Relaxed structures: Fm-3m Co(111) on P6/mmm YGa2(0001)

3 cells of Co(111) on 1 of YGa2(0001), with [11-2] along [11-20]; the film is strained by −2.9% and −2.9% in the plane and +3.2% along its normal. The learned potential PET-MAD placed the film on the substrate, for up to three pairs of terminations. DFT then relaxed up to 6 Å on each side of the interface, with the rest of the substrate held and the rest of the film rigid, and the same atoms of each slab alone.

The strained slab of Fm-3m Co(111) alone (Co18), relaxed in r2SCAN+rVV10:
18
Lattice="4.1638 0 0 -2.0819 3.606 0 0 0 24" pbc="T T F"
Co -0.681 1.198 6.921
Co 1.401 2.4 6.921
Co -0.681 3.602 6.921
Co 0.709 1.201 8.921
Co -1.373 2.403 8.921
Co 0.709 3.605 8.921
Co 2.095 1.197 10.99
Co 0.013 2.399 10.99
Co -2.069 3.601 10.99
Co 1.404 0 13.044
Co -0.678 1.202 13.044
Co 1.403 2.404 13.044
Co 2.791 0 15.131
Co 0.71 1.202 15.131
Co -1.372 2.404 15.131
Co 0.016 0 17.218
Co 2.098 1.202 17.218
Co 0.016 2.404 17.218

The interface (Co18Ga6Y3), relaxed in r2SCAN+rVV10:
27
Lattice="4.1638 0 0 -2.0819 3.606 0 0 0 35.84" pbc="T T F"
Ga 2.077 1.198 6.547
Ga -0.004 2.399 6.552
Y 2.082 3.603 8.366
Ga 2.081 1.201 10.401
Ga -0.001 2.402 10.416
Y 2.079 3.604 12.39
Ga -0.004 2.401 14.424
Ga 2.078 1.199 14.457
Y 2.077 3.603 16.497
Co 2.754 0.037 18.934
Co 0.702 1.256 18.929
Co -1.379 2.423 18.939
Co 0 0.041 20.974
Co 2.082 1.243 21.002
Co 0.001 2.445 21.001
Co 1.386 0.04 23.026
Co -0.694 1.241 23.026
Co 1.389 2.446 23.026
Co 2.778 0.045 25.081
Co 0.696 1.247 25.081
Co -1.386 2.449 25.081
Co 0.002 0.045 27.168
Co 2.084 1.247 27.168
Co 0.002 2.449 27.168
Co 1.39 0.045 29.255
Co -0.692 1.247 29.255
Co 1.39 2.449 29.255
